Relaxed structures: Pnma PtSi(011) on P4/nmm PrOCl(001)

3 cells of PtSi(011) on 7 of PrOCl(001), with [1-11] along [120]; the film is strained by +2.0% and −2.8% in the plane and +0.5% along its normal. The learned potential PET-MAD placed the film on the substrate, for up to three pairs of terminations. DFT then relaxed up to 6 Å on each side of the interface, with the rest of the substrate held and the rest of the film rigid, and the same atoms of each slab alone.

The interface (42 Cl, 42 O, 42 Pr, 48 Pt and 48 Si atoms), relaxed in r2SCAN+rVV10:
222
Lattice="4.0679 8.1358 0 -12.2037 4.0679 0 0 0 46.08" pbc="T T F"
Cl -10.17 4.07 6.931
Cl -6.102 4.07 6.931
Cl -2.034 4.07 6.931
Cl 2.034 4.07 6.931
Cl -6.102 8.137 6.931
Cl -2.034 8.137 6.931
Cl 2.034 8.137 6.931
Pr -4.064 2.033 8.355
Pr 0.004 2.033 8.355
Pr -8.132 6.101 8.355
Pr -4.064 6.101 8.355
Pr 0.004 6.101 8.355
Pr -8.132 10.168 8.355
Pr -4.064 10.168 8.355
O -6.097 2.034 9.582
O -2.03 2.034 9.582
O -12.198 4.069 9.584
O -8.13 4.069 9.584
O -4.062 4.069 9.584
O 0.006 4.069 9.584
O -10.165 6.102 9.582
O -6.097 6.102 9.582
O -2.03 6.102 9.582
O 2.038 6.102 9.582
O -8.13 8.137 9.584
O -4.062 8.137 9.584
O 0.006 8.137 9.584
O -6.097 10.17 9.582
Pr -10.169 4.069 10.805
Pr -6.101 4.069 10.805
Pr -2.033 4.069 10.805
Pr 2.035 4.069 10.805
Pr -6.101 8.137 10.805
Pr -2.033 8.137 10.805
Pr 2.035 8.137 10.805
Cl -4.068 2.034 12.178
Cl 0 2.034 12.178
Cl -8.136 6.102 12.178
Cl -4.068 6.102 12.178
Cl 0 6.102 12.178
Cl -8.136 10.17 12.178
Cl -4.068 10.17 12.178
Cl -10.17 4.068 13.926
Cl -6.102 4.068 13.926
Cl -2.034 4.068 13.926
Cl 2.034 4.068 13.926
Cl -6.102 8.136 13.926
Cl -2.034 8.136 13.926
Cl 2.034 8.136 13.926
Pr -4.068 2.034 15.255
Pr 0 2.034 15.255
Pr -8.136 6.102 15.255
Pr -4.068 6.102 15.255
Pr 0 6.102 15.255
Pr -8.136 10.17 15.255
Pr -4.068 10.17 15.255
O 0 0 16.454
O -6.102 2.034 16.454
O -2.034 2.034 16.454
O -8.136 4.068 16.454
O -4.068 4.068 16.454
O 0 4.068 16.454
O -10.17 6.102 16.454
O -6.102 6.102 16.454
O -2.034 6.102 16.454
O 2.034 6.102 16.454
O -8.136 8.136 16.454
O -4.068 8.136 16.454
O 0 8.136 16.454
O -6.102 10.17 16.454
Pr -10.17 4.068 17.653
Pr -6.102 4.068 17.653
Pr -2.034 4.068 17.653
Pr 2.034 4.068 17.653
Pr -6.102 8.136 17.653
Pr -2.034 8.136 17.653
Pr 2.034 8.136 17.653
Cl -4.068 2.034 18.982
Cl 0 2.034 18.982
Cl -8.136 6.102 18.982
Cl -4.068 6.102 18.982
Cl 0 6.102 18.982
Cl -8.136 10.17 18.982
Cl -4.068 10.17 18.982
Cl -10.17 4.068 20.73
Cl -6.102 4.068 20.73
Cl -2.034 4.068 20.73
Cl 2.034 4.068 20.73
Cl -6.102 8.136 20.73
Cl -2.034 8.136 20.73
Cl 2.034 8.136 20.73
Pr -8.158 6.099 22.035
Pr -4.055 10.174 22.037
Pr -4.068 2.007 22.078
Pr -0.016 2.056 22.075
Pr -4.061 6.1 22.065
Pr -0.003 6.1 22.078
Pr -8.152 10.167 22.059
O -0.017 0.008 23.238
O -4.065 4.051 23.24
O -6.133 6.095 23.219
O -6.085 10.176 23.22
O -2.043 2.032 23.3
O -8.141 4.069 23.292
O -0.01 4.077 23.266
O -10.161 6.121 23.261
O -2.047 6.084 23.274
O 2.043 6.114 23.279
O -8.148 8.122 23.27
O -0.001 8.12 23.27
O -4.067 8.153 23.266
O -2.057 10.149 23.27
Pr -10.219 4.087 24.415
Pr -6.067 4.051 24.422
Pr -6.107 8.136 24.394
Pr -2.042 4.061 24.511
Pr 2.002 4.108 24.502
Pr -2.019 8.085 24.504
Pr 2.03 8.142 24.509
Cl -4.28 6.058 25.698
Cl -7.91 10.211 25.744
Cl -4.24 1.935 25.777
Cl 0.135 2.1 25.762
Cl 0.008 6.087 25.772
Cl -8.086 6.09 25.904
Cl -4.166 10.232 25.915
Si -2.716 3.742 28.037
Si -2.589 7.372 27.991
Si 2.672 8.555 28.041
Si -9.676 8.981 28.038
Si -8.134 5.917 28.247
Si -4.105 10.425 28.249
Pt -6.75 4.145 29.013
Pt -1.299 5.526 29.029
Pt -8.152 10.85 28.997
Pt -3.336 1.412 29.052
Pt -9.566 4.022 29.129
Pt -10.175 6.77 29.122
Pt -4.651 8.194 29.056
Pt -4.054 5.455 29.208
Pt 1.302 6.738 29.248
Pt -7.62 8.087 29.23
Pt -0.839 2.71 29.252
Pt -2.122 9.55 29.268
Si -4.671 3.234 29.905
Si -11.661 4.937 29.891
Si -6.12 9.919 29.946
Si 0.682 4.505 29.995
Si -6.129 6.359 29.962
Si -0.747 7.738 29.965
Si -2.394 1.999 31.118
Si -2.411 5.56 31.102
Si 3.006 6.898 31.1
Si -7.803 4.221 31.151
Si -9.197 7.436 31.161
Si -3.752 8.793 31.156
Pt -6.418 2.462 32.035
Pt -0.996 3.817 32.026
Pt -9.796 5.188 31.995
Pt -4.375 6.556 32.009
Pt 1.054 7.901 32.021
Pt -7.771 9.24 32.005
Pt -0.403 0.991 32.216
Pt -3.84 3.699 32.22
Pt -5.205 10.49 32.233
Pt 1.579 5.055 32.28
Pt -7.185 6.439 32.254
Pt -1.757 7.779 32.261
Si 1.005 2.804 33.139
Si -5.764 8.251 33.139
Si -0.335 9.602 33.134
Si -7.211 11.42 33.146
Si -5.841 4.648 33.153
Si -0.437 5.987 33.16
Si -2.007 3.81 34.191
Si -8.92 5.629 34.2
Si -3.496 6.985 34.2
Si 1.928 8.341 34.2
Si -8.787 9.234 34.191
Si -3.363 10.59 34.191
Pt -0.702 2.002 35.081
Pt -9.472 3.389 35.062
Pt -4.048 4.745 35.062
Pt 1.376 6.101 35.062
Pt -7.482 7.426 35.081
Pt -2.058 8.782 35.081
Pt -3.514 1.897 35.359
Pt -6.899 4.62 35.364
Pt -1.475 5.976 35.364
Pt -10.294 7.321 35.359
Pt -4.87 8.677 35.359
Pt -8.255 11.399 35.364
Si -5.517 2.849 36.247
Si -0.093 4.205 36.247
Si -10.895 5.076 36.227
Si -5.471 6.432 36.227
Si -0.047 7.788 36.227
Si -6.873 9.628 36.247
Si -1.729 2.058 37.362
Si -8.583 3.882 37.356
Si -3.159 5.238 37.356
Si 2.265 6.594 37.356
Si -8.509 7.481 37.362
Si -3.085 8.838 37.362
Pt -0.322 0.28 38.121
Pt -3.792 3.004 38.106
Pt 1.632 4.36 38.106
Pt -7.101 5.704 38.121
Pt -1.678 7.06 38.121
Pt -5.148 9.784 38.106
Pt -9.97 5.636 38.34
Pt -4.547 6.991 38.34
Pt 0.877 8.347 38.34
Pt -6.577 2.909 38.372
Pt -1.153 4.265 38.372
Pt -7.933 9.689 38.372
Si 0.172 2.454 39.198
Si -5.077 4.746 39.168
Si 0.347 6.102 39.168
Si -6.608 7.878 39.198
Si -1.184 9.234 39.198
Si -6.433 11.526 39.168

The strained slab of Pnma PtSi(011) alone (48 Pt and 48 Si atoms), relaxed in r2SCAN+rVV10:
96
Lattice="4.0679 8.1358 0 -12.2037 4.0679 0 0 0 25.6" pbc="T T F"
Si -1.353 0.482 7.184
Si -2.842 3.66 7.203
Si -8.133 5.906 7.184
Si -2.709 7.262 7.184
Si -9.622 9.084 7.203
Si -4.198 10.44 7.203
Pt -6.794 4.122 8.14
Pt -1.37 5.478 8.14
Pt -8.15 10.901 8.14
Pt -3.37 1.404 8.165
Pt -10.15 6.828 8.165
Pt -4.726 8.184 8.165
Pt -0.85 2.711 8.342
Pt -9.572 4.06 8.348
Pt -4.148 5.416 8.348
Pt 1.276 6.772 8.348
Pt -7.63 8.135 8.342
Pt -2.206 9.491 8.342
Si -4.768 3.168 9.072
Si 0.655 4.524 9.072
Si -11.639 4.999 9.063
Si -6.215 6.355 9.063
Si -0.792 7.711 9.063
Si -6.124 9.948 9.072
Si -2.434 2.006 10.236
Si -7.871 4.204 10.228
Si -2.447 5.56 10.228
Si 2.977 6.916 10.228
Si -9.214 7.43 10.236
Si -3.79 8.786 10.236
Pt -6.465 2.459 11.136
Pt -1.041 3.815 11.136
Pt -9.833 5.196 11.133
Pt -4.409 6.551 11.133
Pt 1.014 7.907 11.133
Pt -7.821 9.239 11.136
Pt -0.442 1.008 11.366
Pt -3.888 3.697 11.37
Pt 1.535 5.053 11.37
Pt -7.222 6.431 11.366
Pt -1.798 7.787 11.366
Pt -5.244 10.477 11.37
Si 0.976 2.819 12.252
Si -5.894 4.641 12.266
Si -0.47 5.997 12.266
Si -5.804 8.243 12.252
Si -0.38 9.599 12.252
Si -7.249 11.42 12.266
Si -2.045 3.817 13.305
Si -8.959 5.636 13.314
Si -3.535 6.992 13.314
Si 1.889 8.348 13.314
Si -8.825 9.241 13.305
Si -3.401 10.597 13.305
Pt -0.74 2.009 14.196
Pt -9.51 3.396 14.176
Pt -4.087 4.752 14.176
Pt 1.337 6.108 14.176
Pt -7.52 7.433 14.196
Pt -2.096 8.789 14.196
Pt -3.553 1.904 14.473
Pt -6.938 4.627 14.478
Pt -1.514 5.983 14.478
Pt -10.332 7.328 14.473
Pt -4.909 8.684 14.473
Pt -8.294 11.406 14.478
Si -10.933 5.083 15.341
Si -5.51 6.439 15.341
Si -0.086 7.795 15.341
Si -5.556 2.856 15.361
Si -0.132 4.212 15.361
Si -6.912 9.635 15.361
Si -1.768 2.065 16.476
Si -8.621 3.889 16.471
Si -3.197 5.245 16.471
Si 2.226 6.601 16.471
Si -8.548 7.489 16.476
Si -3.124 8.845 16.476
Pt -0.36 0.287 17.236
Pt -3.831 3.011 17.22
Pt 1.593 4.367 17.22
Pt -7.14 5.711 17.236
Pt -1.716 7.067 17.236
Pt -5.187 9.791 17.22
Pt -6.616 2.916 17.486
Pt -1.192 4.272 17.486
Pt -10.009 5.643 17.454
Pt -4.585 6.998 17.454
Pt 0.839 8.354 17.454
Pt -7.972 9.696 17.486
Si 0.133 2.461 18.312
Si -5.115 4.753 18.282
Si 0.309 6.109 18.282
Si -6.646 7.885 18.312
Si -1.223 9.241 18.312
Si -6.471 11.533 18.282
